Relaxed crystal structures

CrV2O6 (P21), relaxed in r2SCAN+U:
{"group": "P2_1", "cell": {"a": 4.521, "b": 4.518, "c": 8.75, "beta": 90.43}, "sites": [["Cr", "2a", 0.7372, 0, 0.7492], ["V", "2a", 0.7493, 0.0392, 0.082], ["V", "2a", 0.7515, 0.9519, 0.4113], ["O", "2a", 0.0533, 0.3073, 0.7402], ["O", "2a", 0.4373, 0.6996, 0.742], ["O", "2a", 0.0521, 0.3011, 0.0846], ["O", "2a", 0.4524, 0.7064, 0.0833], ["O", "2a", 0.0609, 0.3136, 0.4271], ["O", "2a", 0.4526, 0.7048, 0.4217]]}

Cr2V2O7 (P-1), relaxed in r2SCAN+U:
{"group": "P-1", "cell": {"a": 5.46, "b": 6.993, "c": 6.758, "alpha": 63.97, "beta": 102.92, "gamma": 108.34}, "sites": [["V", "2i", 0.2171, 0.0864, 0.1294], ["Cr", "2i", 0.2246, 0.5915, 0.1341], ["V", "2i", 0.6935, 0.2425, 0.3973], ["Cr", "2i", 0.6783, 0.7357, 0.4062], ["O", "2i", 0.0964, 0.8515, 0.024], ["O", "2i", 0.5866, 0.7446, 0.1049], ["O", "2i", 0.8592, 0.4115, 0.1641], ["O", "2i", 0.3365, 0.3048, 0.2783], ["O", "2i", 0.5374, 0.9906, 0.3259], ["O", "2i", 0.0475, 0.8772, 0.3924], ["O", "2i", 0.2974, 0.5775, 0.4413]]}

CrV3O7 (P-1), relaxed in r2SCAN+U:
{"group": "P-1", "cell": {"a": 5.535, "b": 6.941, "c": 6.807, "alpha": 63.65, "beta": 103.4, "gamma": 108.59}, "sites": [["V", "2i", 0.2214, 0.0897, 0.1242], ["Cr", "2i", 0.2232, 0.5906, 0.1339], ["V", "2i", 0.6877, 0.2473, 0.3954], ["V", "2i", 0.6927, 0.7448, 0.4019], ["O", "2i", 0.0945, 0.8513, 0.0222], ["O", "2i", 0.5806, 0.7464, 0.0998], ["O", "2i", 0.8594, 0.4106, 0.167], ["O", "2i", 0.3345, 0.3021, 0.2732], ["O", "2i", 0.5312, 0.9851, 0.3304], ["O", "2i", 0.0489, 0.8697, 0.3927], ["O", "2i", 0.2984, 0.5719, 0.4414]]}

TaV3O8 (C2), relaxed in r2SCAN+U:
{"group": "C2", "cell": {"a": 9.136, "b": 6.014, "c": 4.574, "beta": 90.45}, "sites": [["V", "2a", 0, 0, 0], ["Ta", "2a", 0, 0.4824, 0], ["V", "4c", 0.2593, 0.2543, 0.4835], ["O", "4c", 0.1522, 0.003, 0.3063], ["O", "4c", 0.1537, 0.5071, 0.3044], ["O", "4c", 0.3984, 0.2487, 0.2026], ["O", "4c", 0.1027, 0.2569, 0.7932]]}

V7WO16 (Cm), relaxed in r2SCAN+U:
{"group": "Cm", "cell": {"a": 9.034, "b": 11.966, "c": 4.517, "beta": 90.52}, "sites": [["W", "2a", -0.0024, 0, 0.0008], ["V", "2a", 0.5048, 0, 0.0023], ["V", "4b", 0.002, 0.2478, 0.0001], ["V", "4b", 0.2648, 0.126, 0.4862], ["V", "4b", 0.2385, 0.3705, 0.5138], ["O", "2a", 0.1538, 0, 0.3029], ["O", "2a", 0.8483, 0, 0.6991], ["O", "2a", 0.6433, 0, 0.296], ["O", "2a", 0.3519, 0, 0.707], ["O", "4b", 0.1528, 0.2478, 0.3069], ["O", "4b", 0.8469, 0.2492, 0.697], ["O", "4b", 0.1, 0.1188, 0.8022], ["O", "4b", 0.8982, 0.1164, 0.2049], ["O", "4b", 0.1009, 0.3773, 0.7968], ["O", "4b", 0.9014, 0.3745, 0.2014]]}

CrV3O8 (C2), relaxed in r2SCAN+U:
{"group": "C2", "cell": {"a": 9.132, "b": 5.84, "c": 4.569, "beta": 93.41}, "sites": [["Cr", "2a", 0, 0, 0], ["V", "2a", 0, 0.4599, 0], ["V", "4c", 0.2741, 0.2566, 0.4563], ["O", "4c", 0.1536, 0.0065, 0.313], ["O", "4c", 0.151, 0.5101, 0.2956], ["O", "4c", 0.4034, 0.2484, 0.1938], ["O", "4c", 0.0952, 0.2657, 0.8086]]}

NbV3O8 (C2), relaxed in r2SCAN+U:
{"group": "C2", "cell": {"a": 9.165, "b": 6.01, "c": 4.586, "beta": 91.11}, "sites": [["V", "2a", 0, 0, 0], ["Nb", "2a", 0, 0.473, 0], ["V", "4c", 0.2636, 0.2563, 0.4751], ["O", "4c", 0.1527, 0.0048, 0.3055], ["O", "4c", 0.1534, 0.5111, 0.3047], ["O", "4c", 0.3985, 0.2528, 0.2022], ["O", "4c", 0.1028, 0.2574, 0.7925]]}

CrV3O8 (P-1), relaxed in r2SCAN+U:
{"group": "P-1", "cell": {"a": 6.24, "b": 7.342, "c": 6.501, "alpha": 89.79, "beta": 105.18, "gamma": 73}, "sites": [["V", "2i", 0.6174, 0.8457, 0.741], ["V", "2i", 0.6218, 0.3488, 0.7344], ["Cr", "2i", 0.7879, 0.8036, 0.3108], ["V", "2i", 0.8008, 0.3007, 0.3151], ["O", "2i", 0.7337, 0.8179, 0.9998], ["O", "2i", 0.7368, 0.3168, 0.9921], ["O", "2i", 0.4652, 0.877, 0.3323], ["O", "2i", 0.4487, 0.394, 0.3306], ["O", "2i", 0.881, 0.7819, 0.6243], ["O", "2i", 0.869, 0.2787, 0.6295], ["O", "2i", 0.2819, 0.9197, 0.7054], ["O", "2i", 0.2783, 0.4392, 0.7043]]}

CrV3O8 (P-1), relaxed in r2SCAN+U:
{"group": "P-1", "cell": {"a": 6.245, "b": 7.346, "c": 7.466, "alpha": 60.34, "beta": 94.87, "gamma": 73.02}, "sites": [["V", "2i", 0.6175, 0.7271, 0.7382], ["V", "2i", 0.6198, 0.2322, 0.734], ["Cr", "2i", 0.7886, 0.8984, 0.3109], ["V", "2i", 0.8003, 0.3941, 0.3132], ["O", "2i", 0.7419, 0.5705, 0.997], ["O", "2i", 0.7262, 0.0702, 0.9933], ["O", "2i", 0.4678, 0.9588, 0.3361], ["O", "2i", 0.4485, 0.4792, 0.3296], ["O", "2i", 0.882, 0.7219, 0.6222], ["O", "2i", 0.8683, 0.211, 0.633], ["O", "2i", 0.2827, 0.816, 0.7077], ["O", "2i", 0.2764, 0.3392, 0.6997]]}
